Relaxed structures from a DFT study of an adlayer of TiCp on Si-terminated C54-TiSi2(111)

They can include metastable forms and reference structures, such as a clean host or a free molecule. Learned potentials proposed many of the starting structures, and made any amorphous part.

A slab (C10H10Si64Ti34), relaxed in rev-vdW-DF2 with the first 40 atoms held:
118
Lattice="13.9682 0 0 -5.9337 13.0041 0 0 0 25" pbc="T T F"
Si 10.981 0.555 6
Si 1.509 2.181 6
Si 6.006 3.806 6
Si 10.502 5.432 6
Si 1.03 7.057 6
Si 5.526 8.683 6
Si -3.946 10.308 6
Si 0.551 11.934 6
Si 8.08 1.548 6.934
Si -1.392 3.174 6.934
Si 3.104 4.799 6.934
Si 7.601 6.425 6.934
Si -1.871 8.05 6.934
Si 2.625 9.676 6.934
Si 7.122 11.301 6.934
Si -2.35 12.927 6.934
Ti 13.449 0.798 7.256
Ti 3.977 2.423 7.256
Ti 8.473 4.049 7.256
Ti -0.999 5.674 7.256
Ti 3.498 7.3 7.256
Ti 7.994 8.925 7.256
Ti -1.478 10.551 7.256
Ti 3.019 12.176 7.256
Ti 6.051 0.165 8.19
Ti 10.548 1.791 8.19
Ti 1.076 3.416 8.19
Ti 5.572 5.042 8.19
Ti 10.068 6.667 8.19
Ti 0.597 8.293 8.19
Ti 5.093 9.918 8.19
Ti -4.379 11.544 8.19
Si 1.948 1.04 8.512
Si 6.445 2.666 8.512
Si 10.941 4.291 8.512
Si 1.469 5.917 8.512
Si 5.965 7.542 8.512
Si -3.506 9.168 8.512
Si 0.99 10.793 8.512
Si 5.486 12.419 8.512
Si 3.556 3.689 9.444
Si 7.573 10.191 9.444
Si 8.5 0.453 9.46
Si 12.992 2.076 9.46
Si 8.018 5.336 9.46
Si -1.451 6.955 9.46
Si 3.041 8.578 9.46
Si -1.933 11.839 9.46
Si 4.351 1.287 9.746
Si 8.824 2.921 9.729
Si -0.664 4.54 9.743
Si 3.847 6.16 9.748
Si 8.368 7.789 9.746
Si -1.127 9.423 9.729
Si 3.353 11.042 9.743
Si 7.864 12.662 9.748
Si 10.893 0.674 10.535
Si 1.417 2.268 10.525
Si 5.922 3.91 10.522
Si 0.942 7.176 10.535
Si 5.434 8.77 10.525
Si -4.029 10.412 10.522
Si 10.424 5.53 10.552
Si 0.473 12.032 10.552
Ti 1.806 4.762 10.964
Ti 5.823 11.264 10.964
Ti 6.813 1.53 11.136
Ti -3.138 8.032 11.136
Ti 11.337 3.152 11.184
Ti 6.32 6.405 11.181
Ti 1.386 9.654 11.184
Ti -3.631 12.907 11.181
Ti 13.367 0.945 11.907
Ti 3.904 2.581 11.887
Ti 8.394 4.201 11.887
Ti -1.053 5.819 11.915
Ti 3.416 7.447 11.907
Ti 7.921 9.083 11.887
Ti -1.557 10.703 11.887
Ti 2.964 12.322 11.915
Si 4.685 0.237 12.281
Si 9.176 1.863 12.28
Si 8.702 6.739 12.281
Si -0.775 8.365 12.28
Si -0.247 3.51 12.386
Si 4.111 5.113 12.418
Si 3.77 10.012 12.386
Si 8.128 11.615 12.418
Si 11.06 0.516 12.918
Si 1.618 2.124 12.905
Si 6.088 3.754 12.865
Si 10.606 5.386 12.919
Si 1.11 7.019 12.918
Si 5.635 8.626 12.905
Si -3.863 10.256 12.865
Si 0.655 11.888 12.919
Ti 1.878 4.7 13.751
Ti 5.896 11.202 13.751
H 3.59 3.041 15.665
C 2.826 3.812 15.725
C 3.054 5.213 15.73
H 4.024 5.701 15.685
H 7.609 9.544 15.665
C 6.844 10.315 15.725
C 7.071 11.716 15.73
H 8.041 12.205 15.685
H 0.921 2.631 15.833
C 1.421 3.596 15.798
C 0.782 4.862 15.843
C 1.791 5.864 15.806
H 4.94 9.132 15.833
C 5.439 10.097 15.798
C 4.799 11.363 15.843
C 5.807 12.365 15.806
H 11.577 0.434 15.869
H -0.291 5.037 15.886
H 1.628 6.936 15.869
H 3.726 11.537 15.886

A slab (C15H15Si64Ti35), relaxed in rev-vdW-DF2 with the first 40 atoms held:
129
Lattice="13.9682 0 0 -5.9337 13.0041 0 0 0 25" pbc="T T F"
Si 10.981 0.555 6
Si 1.509 2.181 6
Si 6.006 3.806 6
Si 10.502 5.432 6
Si 1.03 7.057 6
Si 5.526 8.683 6
Si -3.946 10.308 6
Si 0.551 11.934 6
Si 8.08 1.548 6.934
Si -1.392 3.174 6.934
Si 3.104 4.799 6.934
Si 7.601 6.425 6.934
Si -1.871 8.05 6.934
Si 2.625 9.676 6.934
Si 7.122 11.301 6.934
Si -2.35 12.927 6.934
Ti 13.449 0.798 7.256
Ti 3.977 2.423 7.256
Ti 8.473 4.049 7.256
Ti -0.999 5.674 7.256
Ti 3.498 7.3 7.256
Ti 7.994 8.925 7.256
Ti -1.478 10.551 7.256
Ti 3.019 12.176 7.256
Ti 6.051 0.165 8.19
Ti 10.548 1.791 8.19
Ti 1.076 3.416 8.19
Ti 5.572 5.042 8.19
Ti 10.068 6.667 8.19
Ti 0.597 8.293 8.19
Ti 5.093 9.918 8.19
Ti -4.379 11.544 8.19
Si 1.948 1.04 8.512
Si 6.445 2.666 8.512
Si 10.941 4.291 8.512
Si 1.469 5.917 8.512
Si 5.965 7.542 8.512
Si -3.506 9.168 8.512
Si 0.99 10.793 8.512
Si 5.486 12.419 8.512
Si 3.56 3.685 9.443
Si -1.429 6.938 9.442
Si 7.559 10.193 9.444
Si 8.502 0.455 9.459
Si 12.988 2.079 9.462
Si 8.001 5.332 9.462
Si 3.034 8.579 9.466
Si -1.925 11.838 9.467
Si 4.351 1.288 9.748
Si 8.822 2.923 9.731
Si 3.845 6.158 9.746
Si -1.138 9.409 9.741
Si 3.351 11.045 9.743
Si 7.858 12.662 9.745
Si -0.648 4.528 9.752
Si 8.342 7.783 9.751
Si 10.895 0.684 10.536
Si 1.418 2.252 10.528
Si 5.916 3.921 10.53
Si 10.408 5.505 10.532
Si 0.923 7.154 10.515
Si 5.427 8.773 10.528
Si -4.048 10.403 10.512
Si 0.476 12.032 10.55
Ti 1.819 4.749 10.96
Ti -3.166 8 10.954
Ti 5.815 11.273 10.961
Ti 6.814 1.537 11.13
Ti 11.352 3.167 11.226
Ti 6.342 6.426 11.203
Ti 1.355 9.641 11.2
Ti -3.63 12.886 11.22
Ti 13.36 0.956 11.907
Ti 3.91 2.576 11.888
Ti 8.396 4.21 11.896
Ti -1.047 5.833 11.899
Ti 3.42 7.445 11.901
Ti 7.937 9.09 11.901
Ti -1.561 10.694 11.898
Ti 2.964 12.322 11.913
Si 4.69 0.235 12.293
Si 9.164 1.869 12.286
Si -0.253 3.528 12.433
Si 4.121 5.113 12.403
Si 8.731 6.779 12.407
Si -0.88 8.366 12.439
Si 3.768 10.009 12.37
Si 8.089 11.622 12.462
Si 11.053 0.523 12.916
Si 1.617 2.151 12.908
Si 6.099 3.754 12.876
Si 10.619 5.426 12.916
Si 1.109 7.036 12.878
Si 5.643 8.631 12.91
Si -3.882 10.298 12.874
Si 0.652 11.872 12.917
Ti 1.879 4.725 13.745
Ti -3.127 7.991 13.752
Ti 5.854 11.204 13.766
H 3.677 3.098 15.61
H 4.053 5.767 15.63
C 2.898 3.852 15.695
C 3.096 5.256 15.699
H -0.84 7.333 15.667
C -1.878 7.648 15.727
H -1.721 9.879 15.703
H 1.024 2.627 15.847
C 1.501 3.603 15.802
H 10.977 5.703 15.835
C 1.821 5.879 15.808
C -3.011 6.789 15.789
C 9.791 7.602 15.832
C -3.762 8.962 15.815
C -2.342 8.988 15.75
H 4.494 9.332 15.798
H 7.194 9.308 15.757
C 5.142 10.206 15.796
C 6.566 10.194 15.779
C 7.016 11.541 15.787
C 4.714 11.557 15.817
H 3.682 11.901 15.814
H 8.05 11.876 15.781
C 5.87 12.384 15.815
H 11.814 0.466 15.858
C 0.835 4.855 15.867
H -0.24 5 15.942
H 1.642 6.949 15.874
H 8.767 7.241 15.878
H -4.413 9.83 15.869

A slab (C15H15Si64Ti35), relaxed in rev-vdW-DF2 with the first 40 atoms held:
129
Lattice="13.9682 0 0 -5.9337 13.0041 0 0 0 25" pbc="T T F"
Si 10.981 0.555 6
Si 1.509 2.181 6
Si 6.006 3.806 6
Si 10.502 5.432 6
Si 1.03 7.057 6
Si 5.526 8.683 6
Si -3.946 10.308 6
Si 0.551 11.934 6
Si 8.08 1.548 6.934
Si -1.392 3.174 6.934
Si 3.104 4.799 6.934
Si 7.601 6.425 6.934
Si -1.871 8.05 6.934
Si 2.625 9.676 6.934
Si 7.122 11.301 6.934
Si -2.35 12.927 6.934
Ti 13.449 0.798 7.256
Ti 3.977 2.423 7.256
Ti 8.473 4.049 7.256
Ti -0.999 5.674 7.256
Ti 3.498 7.3 7.256
Ti 7.994 8.925 7.256
Ti -1.478 10.551 7.256
Ti 3.019 12.176 7.256
Ti 6.051 0.165 8.19
Ti 10.548 1.791 8.19
Ti 1.076 3.416 8.19
Ti 5.572 5.042 8.19
Ti 10.068 6.667 8.19
Ti 0.597 8.293 8.19
Ti 5.093 9.918 8.19
Ti -4.379 11.544 8.19
Si 1.948 1.04 8.512
Si 6.445 2.666 8.512
Si 10.941 4.291 8.512
Si 1.469 5.917 8.512
Si 5.965 7.542 8.512
Si -3.506 9.168 8.512
Si 0.99 10.793 8.512
Si 5.486 12.419 8.512
Si 8.517 0.44 9.445
Si -1.416 6.937 9.443
Si 7.564 10.188 9.442
Si 13.002 2.085 9.467
Si 3.527 3.705 9.459
Si 8.013 5.33 9.462
Si 3.025 8.583 9.461
Si -1.942 11.829 9.467
Si 4.31 1.292 9.743
Si 8.817 2.909 9.747
Si -0.625 4.539 9.747
Si 3.846 6.173 9.73
Si -1.13 9.41 9.748
Si 7.854 12.66 9.74
Si 8.345 7.779 9.752
Si 3.366 11.034 9.75
Si 10.877 0.65 10.511
Si 1.434 2.279 10.55
Si 5.92 3.935 10.536
Si 10.411 5.503 10.529
Si 0.941 7.173 10.529
Si 5.433 8.756 10.532
Si -4.052 10.404 10.518
Si 0.451 12.024 10.528
Ti 6.773 1.52 10.962
Ti -3.156 8 10.962
Ti 5.827 11.251 10.953
Ti 1.838 4.788 11.128
Ti 11.298 3.134 11.222
Ti 6.376 6.417 11.224
Ti 1.367 9.678 11.204
Ti -3.62 12.893 11.2
Ti 13.368 0.942 11.895
Ti 3.922 2.569 11.912
Ti 8.386 4.205 11.91
Ti -1.064 5.828 11.886
Ti 3.42 7.46 11.893
Ti 7.943 9.085 11.901
Ti -1.556 10.696 11.905
Ti 2.965 12.34 11.9
Si -0.284 3.487 12.293
Si 4.187 5.12 12.285
Si 4.726 0.256 12.374
Si 8.739 6.779 12.434
Si -0.855 8.363 12.405
Si 3.756 10.029 12.403
Si 8.111 11.618 12.439
Si 9.051 1.868 12.463
Si 11.048 0.542 12.871
Si 1.611 2.118 12.918
Si 6.078 3.774 12.916
Si 10.611 5.406 12.91
Si 1.125 7.003 12.874
Si 5.642 8.672 12.914
Si -3.869 10.288 12.883
Si 0.669 11.886 12.91
Ti -3.098 7.975 13.748
Ti 6.815 1.449 13.766
Ti 5.862 11.241 13.752
H -0.898 6.95 15.612
C -1.871 7.427 15.696
C -2.118 8.824 15.726
H -1.365 9.606 15.666
H 7.548 9.575 15.67
C 6.795 10.356 15.734
C 7.039 11.754 15.732
H 8.011 12.238 15.685
C 6.992 0.242 15.793
H 4.756 0.436 15.796
C 5.735 0.911 15.798
H 9.085 1.045 15.773
C 8.015 1.23 15.787
C 5.983 2.309 15.812
C 7.392 2.505 15.806
H 5.226 3.088 15.833
H 7.903 3.464 15.797
H 10.699 5.683 15.833
C 10.845 6.759 15.785
C -3.523 9.022 15.824
H 4.879 9.193 15.84
C 5.388 10.152 15.805
C 4.763 11.425 15.841
H 1.207 12.17 15.828
C 5.782 12.417 15.8
H 11.572 0.489 15.852
H 8.756 7.546 15.925
C 9.823 7.743 15.853
H -4.026 9.982 15.903
H 3.692 11.606 15.883

A slab (C15H15Si64Ti35), relaxed in rev-vdW-DF2 with the first 40 atoms held:
129
Lattice="13.9682 0 0 -5.9337 13.0041 0 0 0 25" pbc="T T F"
Si 10.981 0.555 6
Si 1.509 2.181 6
Si 6.006 3.806 6
Si 10.502 5.432 6
Si 1.03 7.057 6
Si 5.526 8.683 6
Si -3.946 10.308 6
Si 0.551 11.934 6
Si 8.08 1.548 6.934
Si -1.392 3.174 6.934
Si 3.104 4.799 6.934
Si 7.601 6.425 6.934
Si -1.871 8.05 6.934
Si 2.625 9.676 6.934
Si 7.122 11.301 6.934
Si -2.35 12.927 6.934
Ti 13.449 0.798 7.256
Ti 3.977 2.423 7.256
Ti 8.473 4.049 7.256
Ti -0.999 5.674 7.256
Ti 3.498 7.3 7.256
Ti 7.994 8.925 7.256
Ti -1.478 10.551 7.256
Ti 3.019 12.176 7.256
Ti 6.051 0.165 8.19
Ti 10.548 1.791 8.19
Ti 1.076 3.416 8.19
Ti 5.572 5.042 8.19
Ti 10.068 6.667 8.19
Ti 0.597 8.293 8.19
Ti 5.093 9.918 8.19
Ti -4.379 11.544 8.19
Si 1.948 1.04 8.512
Si 6.445 2.666 8.512
Si 10.941 4.291 8.512
Si 1.469 5.917 8.512
Si 5.965 7.542 8.512
Si -3.506 9.168 8.512
Si 0.99 10.793 8.512
Si 5.486 12.419 8.512
Si 8.521 0.436 9.442
Si 3.542 3.691 9.444
Si 7.577 10.187 9.443
Si 12.985 2.077 9.466
Si 8.026 5.336 9.467
Si -1.45 6.957 9.459
Si 3.037 8.582 9.462
Si -1.95 11.834 9.462
Si 8.813 2.907 9.741
Si -0.666 4.543 9.743
Si 3.841 6.16 9.746
Si 8.368 7.79 9.748
Si -1.129 9.425 9.731
Si 7.863 12.661 9.746
Si 4.325 1.281 9.751
Si 3.369 11.03 9.752
Si 10.874 0.652 10.514
Si 1.41 2.271 10.528
Si 5.903 3.901 10.512
Si 0.944 7.186 10.535
Si 5.435 8.754 10.529
Si -4.035 10.424 10.53
Si 0.457 12.007 10.532
Si 10.427 5.53 10.55
Ti 6.785 1.498 10.954
Ti 1.797 4.771 10.961
Ti 5.836 11.252 10.96
Ti -3.137 8.039 11.13
Ti 11.306 3.139 11.201
Ti 6.321 6.385 11.219
Ti 1.401 9.669 11.226
Ti -3.609 12.928 11.203
Ti 13.372 0.944 11.901
Ti 3.92 2.588 11.901
Ti 8.389 4.192 11.898
Ti -1.053 5.82 11.913
Ti 3.41 7.458 11.907
Ti 7.927 9.079 11.888
Ti -1.555 10.713 11.896
Ti 2.97 12.336 11.899
Si 8.707 6.737 12.293
Si -0.789 8.372 12.285
Si 4.715 0.278 12.407
Si 9.07 1.865 12.44
Si -0.248 3.507 12.369
Si 3.764 10.031 12.432
Si 8.138 11.615 12.403
Si 4.072 5.121 12.463
Si 11.06 0.535 12.876
Si 1.627 2.13 12.911
Si 6.069 3.795 12.873
Si 10.603 5.37 12.918
Si 1.102 7.027 12.915
Si 5.634 8.654 12.908
Si -3.853 10.256 12.877
Si 0.669 11.927 12.915
Ti 5.896 11.23 13.745
Ti 6.825 1.487 13.753
Ti 1.836 4.704 13.765
H 7.618 9.532 15.62
H 8.114 12.182 15.629
H 9.152 0.995 15.674
C 8.092 1.229 15.729
H 8.083 3.466 15.717
C 6.874 10.321 15.699
C 7.135 11.715 15.697
C 7.027 0.289 15.784
C 5.803 1.013 15.829
C 6.116 2.399 15.819
C 7.529 2.532 15.757
H 3.033 2.723 15.772
H 0.341 2.942 15.794
C 2.469 3.652 15.783
C 1.049 3.766 15.795
C 3.014 4.964 15.788
C 0.72 5.145 15.814
H 4.07 5.226 15.785
H -0.285 5.562 15.809
C 1.933 5.887 15.813
H 2.021 6.97 15.846
C 5.466 10.136 15.806
H 1.194 12.211 15.824
C 5.89 12.396 15.803
H 11.692 0.469 15.861
H 4.807 0.577 15.872
H 5.401 3.215 15.869
H 4.946 9.183 15.851
C 4.859 11.417 15.866
H 3.792 11.612 15.939

A slab (C15H15Si64Ti35), relaxed in rev-vdW-DF2 with the first 40 atoms held:
129
Lattice="13.9682 0 0 -5.9337 13.0041 0 0 0 25" pbc="T T F"
Si 10.981 0.555 6
Si 1.509 2.181 6
Si 6.006 3.806 6
Si 10.502 5.432 6
Si 1.03 7.057 6
Si 5.526 8.683 6
Si -3.946 10.308 6
Si 0.551 11.934 6
Si 8.08 1.548 6.934
Si -1.392 3.174 6.934
Si 3.104 4.799 6.934
Si 7.601 6.425 6.934
Si -1.871 8.05 6.934
Si 2.625 9.676 6.934
Si 7.122 11.301 6.934
Si -2.35 12.927 6.934
Ti 13.449 0.798 7.256
Ti 3.977 2.423 7.256
Ti 8.473 4.049 7.256
Ti -0.999 5.674 7.256
Ti 3.498 7.3 7.256
Ti 7.994 8.925 7.256
Ti -1.478 10.551 7.256
Ti 3.019 12.176 7.256
Ti 6.051 0.165 8.19
Ti 10.548 1.791 8.19
Ti 1.076 3.416 8.19
Ti 5.572 5.042 8.19
Ti 10.068 6.667 8.19
Ti 0.597 8.293 8.19
Ti 5.093 9.918 8.19
Ti -4.379 11.544 8.19
Si 1.948 1.04 8.512
Si 6.445 2.666 8.512
Si 10.941 4.291 8.512
Si 1.469 5.917 8.512
Si 5.965 7.542 8.512
Si -3.506 9.168 8.512
Si 0.99 10.793 8.512
Si 5.486 12.419 8.512
Si 8.056 5.311 9.443
Si 3.067 8.563 9.442
Si -1.912 11.818 9.444
Si 8.505 0.459 9.467
Si 12.998 2.08 9.459
Si 3.516 3.705 9.462
Si -1.471 6.957 9.462
Si 7.531 10.204 9.466
Si 4.32 1.283 9.746
Si 8.847 2.913 9.748
Si -0.65 4.548 9.731
Si 8.342 7.784 9.746
Si 3.358 11.035 9.741
Si 7.848 12.671 9.743
Si 3.848 6.153 9.752
Si -1.13 9.409 9.751
Si 1.423 2.31 10.534
Si 5.914 3.878 10.528
Si 10.412 5.547 10.53
Si 0.936 7.131 10.532
Si 5.419 8.779 10.514
Si -4.045 10.398 10.529
Si 0.448 12.028 10.512
Si 10.906 0.654 10.55
Ti 6.315 6.375 10.96
Ti 1.331 9.626 10.954
Ti -3.657 12.899 10.961
Ti 11.31 3.163 11.13
Ti 6.8 1.508 11.219
Ti 1.88 4.793 11.225
Ti -3.13 8.052 11.203
Ti 5.852 11.267 11.201
Ti 13.394 0.944 11.913
Ti 3.889 2.581 11.907
Ti 8.406 4.202 11.888
Ti -1.076 5.836 11.896
Ti 3.449 7.459 11.899
Ti 7.918 9.072 11.902
Ti -1.534 10.716 11.901
Ti 2.935 12.32 11.898
Si 9.186 1.861 12.293
Si -0.31 3.496 12.285
Si 4.243 5.154 12.432
Si 8.617 6.739 12.403
Si -0.74 8.405 12.407
Si 3.616 9.992 12.44
Si 8.265 11.635 12.37
Si 4.552 0.244 12.463
Si 11.082 0.494 12.918
Si 1.581 2.153 12.913
Si 6.113 3.777 12.908
Si 10.595 5.379 12.877
Si 1.148 7.049 12.914
Si 5.605 8.662 12.876
Si -3.828 10.259 12.912
Si 0.615 11.922 12.874
Ti 6.375 6.353 13.745
Ti 1.37 9.613 13.753
Ti -3.618 12.835 13.765
H 8.059 4.619 15.622
H 8.615 7.257 15.627
C 7.333 5.425 15.7
C 7.625 6.813 15.696
H 3.709 9.177 15.674
C 2.644 9.382 15.728
H 2.575 11.618 15.725
C 3.503 0.052 15.788
C 1.217 0.32 15.813
H 4.567 0.275 15.785
H 0.229 0.774 15.808
C 2.457 1.015 15.811
H 2.586 2.094 15.838
C 5.921 5.272 15.807
H 1.733 7.335 15.816
C 6.396 7.521 15.802
C 1.604 8.414 15.78
C 0.36 9.105 15.827
C 0.637 10.499 15.822
C 2.046 10.669 15.761
H -2.496 10.816 15.782
H 8.79 11.136 15.796
C -3.025 11.766 15.786
C -4.439 11.934 15.797
H 5.379 4.331 15.852
C 5.343 6.566 15.866
H 4.281 6.786 15.94
H -0.623 8.644 15.868
H 6.289 8.601 15.858
H -0.1 11.294 15.871

A slab (C20H20Si64Ti36), relaxed in rev-vdW-DF2 with the first 40 atoms held:
140
Lattice="13.9682 0 0 -5.9337 13.0041 0 0 0 25" pbc="T T F"
Si 10.981 0.555 6
Si 1.509 2.181 6
Si 6.006 3.806 6
Si 10.502 5.432 6
Si 1.03 7.057 6
Si 5.526 8.683 6
Si -3.946 10.308 6
Si 0.551 11.934 6
Si 8.08 1.548 6.934
Si -1.392 3.174 6.934
Si 3.104 4.799 6.934
Si 7.601 6.425 6.934
Si -1.871 8.05 6.934
Si 2.625 9.676 6.934
Si 7.122 11.301 6.934
Si -2.35 12.927 6.934
Ti 13.449 0.798 7.256
Ti 3.977 2.423 7.256
Ti 8.473 4.049 7.256
Ti -0.999 5.674 7.256
Ti 3.498 7.3 7.256
Ti 7.994 8.925 7.256
Ti -1.478 10.551 7.256
Ti 3.019 12.176 7.256
Ti 6.051 0.165 8.19
Ti 10.548 1.791 8.19
Ti 1.076 3.416 8.19
Ti 5.572 5.042 8.19
Ti 10.068 6.667 8.19
Ti 0.597 8.293 8.19
Ti 5.093 9.918 8.19
Ti -4.379 11.544 8.19
Si 1.948 1.04 8.512
Si 6.445 2.666 8.512
Si 10.941 4.291 8.512
Si 1.469 5.917 8.512
Si 5.965 7.542 8.512
Si -3.506 9.168 8.512
Si 0.99 10.793 8.512
Si 5.486 12.419 8.512
Si 8.523 0.436 9.443
Si 3.547 3.687 9.443
Si -1.428 6.938 9.443
Si 7.564 10.189 9.443
Si 12.982 2.081 9.467
Si 8.01 5.332 9.47
Si 3.032 8.583 9.467
Si -1.941 11.834 9.469
Si 8.813 2.908 9.742
Si 3.838 6.159 9.742
Si -1.138 9.41 9.741
Si 7.855 12.661 9.742
Si 4.326 1.281 9.755
Si -0.649 4.532 9.752
Si 8.343 7.783 9.755
Si 3.368 11.034 9.752
Si 10.876 0.664 10.523
Si 1.412 2.255 10.529
Si 5.9 3.913 10.515
Si 10.408 5.505 10.535
Si 0.925 7.166 10.523
Si 5.429 8.757 10.529
Si -4.051 10.415 10.515
Si 0.457 12.007 10.535
Ti 6.786 1.506 10.957
Ti 1.811 4.758 10.957
Ti -3.165 8.008 10.957
Ti 5.828 11.26 10.957
Ti 11.325 3.156 11.242
Ti 6.348 6.406 11.243
Ti 1.374 9.658 11.242
Ti -3.603 12.908 11.243
Ti 13.363 0.952 11.9
Ti 3.926 2.584 11.902
Ti 8.393 4.207 11.904
Ti -1.045 5.831 11.9
Ti 3.412 7.454 11.9
Ti 7.943 9.086 11.902
Ti -1.558 10.709 11.904
Ti 2.972 12.333 11.9
Si 4.718 0.279 12.433
Si 9.075 1.867 12.42
Si -0.256 3.521 12.417
Si 4.08 5.12 12.448
Si 8.735 6.781 12.433
Si -0.875 8.369 12.42
Si 3.761 10.023 12.417
Si 8.098 11.622 12.447
Si 11.058 0.524 12.889
Si 1.624 2.148 12.907
Si 6.076 3.799 12.877
Si 10.621 5.426 12.921
Si 1.107 7.026 12.889
Si 5.641 8.65 12.907
Si -3.874 10.302 12.877
Si 0.67 11.928 12.921
Ti 6.843 1.501 13.756
Ti 1.836 4.705 13.764
Ti -3.107 8.003 13.756
Ti 5.854 11.208 13.764
H 9.164 0.823 15.621
H 8.343 3.385 15.646
H -0.786 7.326 15.621
H -1.608 9.887 15.646
C 8.134 1.159 15.706
C 7.703 2.509 15.722
H 3.44 2.929 15.661
C 2.721 3.74 15.736
H 4.009 5.575 15.729
C -1.816 7.661 15.706
C -2.248 9.011 15.722
H 7.457 9.431 15.661
C 6.738 10.242 15.736
H 8.026 12.077 15.728
C 6.985 0.327 15.807
C 6.285 2.518 15.823
H 0.762 2.65 15.808
C 1.308 3.59 15.797
C 3.018 5.128 15.762
C 1.787 5.837 15.838
C -2.966 6.83 15.807
C -3.665 9.02 15.823
H 4.779 9.152 15.808
C 5.325 10.092 15.797
C 7.035 11.63 15.762
C 5.804 12.34 15.838
H 11.632 0.415 15.906
H 4.807 0.833 15.947
C 5.839 1.169 15.869
H 5.66 3.404 15.885
C 0.731 4.883 15.856
H -0.333 5.099 15.897
H 11 5.744 15.864
H 1.681 6.917 15.907
H 8.825 7.335 15.947
C 9.857 7.67 15.869
H -4.291 9.906 15.886
C 4.748 11.386 15.855
H 3.684 11.602 15.897
H 1.048 12.246 15.864

A slab (C20H20Si64Ti36), relaxed in rev-vdW-DF2 with the first 40 atoms held:
140
Lattice="13.9682 0 0 -5.9337 13.0041 0 0 0 25" pbc="T T F"
Si 10.981 0.555 6
Si 1.509 2.181 6
Si 6.006 3.806 6
Si 10.502 5.432 6
Si 1.03 7.057 6
Si 5.526 8.683 6
Si -3.946 10.308 6
Si 0.551 11.934 6
Si 8.08 1.548 6.934
Si -1.392 3.174 6.934
Si 3.104 4.799 6.934
Si 7.601 6.425 6.934
Si -1.871 8.05 6.934
Si 2.625 9.676 6.934
Si 7.122 11.301 6.934
Si -2.35 12.927 6.934
Ti 13.449 0.798 7.256
Ti 3.977 2.423 7.256
Ti 8.473 4.049 7.256
Ti -0.999 5.674 7.256
Ti 3.498 7.3 7.256
Ti 7.994 8.925 7.256
Ti -1.478 10.551 7.256
Ti 3.019 12.176 7.256
Ti 6.051 0.165 8.19
Ti 10.548 1.791 8.19
Ti 1.076 3.416 8.19
Ti 5.572 5.042 8.19
Ti 10.068 6.667 8.19
Ti 0.597 8.293 8.19
Ti 5.093 9.918 8.19
Ti -4.379 11.544 8.19
Si 1.948 1.04 8.512
Si 6.445 2.666 8.512
Si 10.941 4.291 8.512
Si 1.469 5.917 8.512
Si 5.965 7.542 8.512
Si -3.506 9.168 8.512
Si 0.99 10.793 8.512
Si 5.486 12.419 8.512
Si 8.522 0.436 9.443
Si 3.548 3.688 9.443
Si -1.429 6.939 9.443
Si 7.565 10.19 9.443
Si 12.985 2.082 9.47
Si 8.007 5.332 9.467
Si 3.034 8.584 9.469
Si -1.944 11.834 9.467
Si 8.814 2.908 9.742
Si 3.838 6.16 9.741
Si -1.137 9.41 9.742
Si 7.855 12.662 9.741
Si 4.326 1.281 9.752
Si -0.65 4.532 9.755
Si 8.343 7.783 9.752
Si 3.367 11.034 9.755
Si 10.875 0.662 10.515
Si 1.415 2.254 10.535
Si 5.901 3.915 10.523
Si 10.404 5.507 10.529
Si 0.924 7.164 10.515
Si 5.432 8.756 10.534
Si -4.05 10.417 10.523
Si 0.453 12.008 10.529
Ti 6.786 1.507 10.957
Ti 1.81 4.757 10.957
Ti -3.165 8.009 10.957
Ti 5.828 11.259 10.957
Ti 11.323 3.155 11.243
Ti 6.349 6.407 11.241
Ti 1.372 9.657 11.243
Ti -3.602 12.909 11.242
Ti 13.368 0.957 11.904
Ti 3.93 2.581 11.9
Ti 8.387 4.204 11.9
Ti -1.05 5.836 11.902
Ti 3.417 7.458 11.904
Ti 7.947 9.083 11.9
Ti -1.564 10.706 11.9
Ti 2.967 12.338 11.902
Si 4.719 0.27 12.417
Si 9.054 1.869 12.448
Si -0.258 3.531 12.432
Si 4.099 5.119 12.421
Si 8.736 6.772 12.416
Si -0.897 8.372 12.449
Si 3.759 10.033 12.432
Si 8.115 11.621 12.422
Si 11.051 0.551 12.876
Si 1.628 2.177 12.921
Si 6.082 3.776 12.889
Si 10.616 5.4 12.907
Si 1.1 7.053 12.876
Si 5.645 8.678 12.921
Si -3.869 10.279 12.889
Si 0.665 11.902 12.907
Ti 6.809 1.456 13.764
Ti 1.865 4.755 13.755
Ti -3.142 7.958 13.764
Ti 5.881 11.255 13.756
H 13.391 0.07 15.645
H 4.148 3.978 15.624
H 3.443 6.575 15.641
H 8.161 10.477 15.626
C 7.728 0.525 15.736
H 8.94 2.41 15.732
C 3.135 4.361 15.709
C 2.765 5.729 15.719
H -1.47 6.25 15.658
C -2.222 7.029 15.736
H -1.014 8.917 15.732
C 7.148 10.859 15.71
C 6.779 12.228 15.722
H 2.545 12.748 15.658
C 6.322 0.318 15.795
C 7.969 1.923 15.764
C 6.709 2.583 15.839
C 1.948 3.583 15.811
C 1.349 5.803 15.818
H 9.835 5.856 15.805
C 10.34 6.819 15.794
C -1.985 8.428 15.765
C -3.246 9.084 15.838
C 5.961 10.082 15.81
C 5.363 12.302 15.819
H -0.12 12.36 15.806
H 10.712 0.211 15.88
C 5.693 1.587 15.853
H 4.621 1.759 15.894
H 1.896 2.499 15.871
H 6.561 3.657 15.911
H -0.203 4.186 15.945
C 0.842 4.475 15.868
H 0.765 6.716 15.88
C 9.708 8.086 15.852
H 8.636 8.256 15.893
H 5.908 8.998 15.869
H -3.397 10.158 15.911
H 3.81 10.685 15.942
C 4.855 10.974 15.867
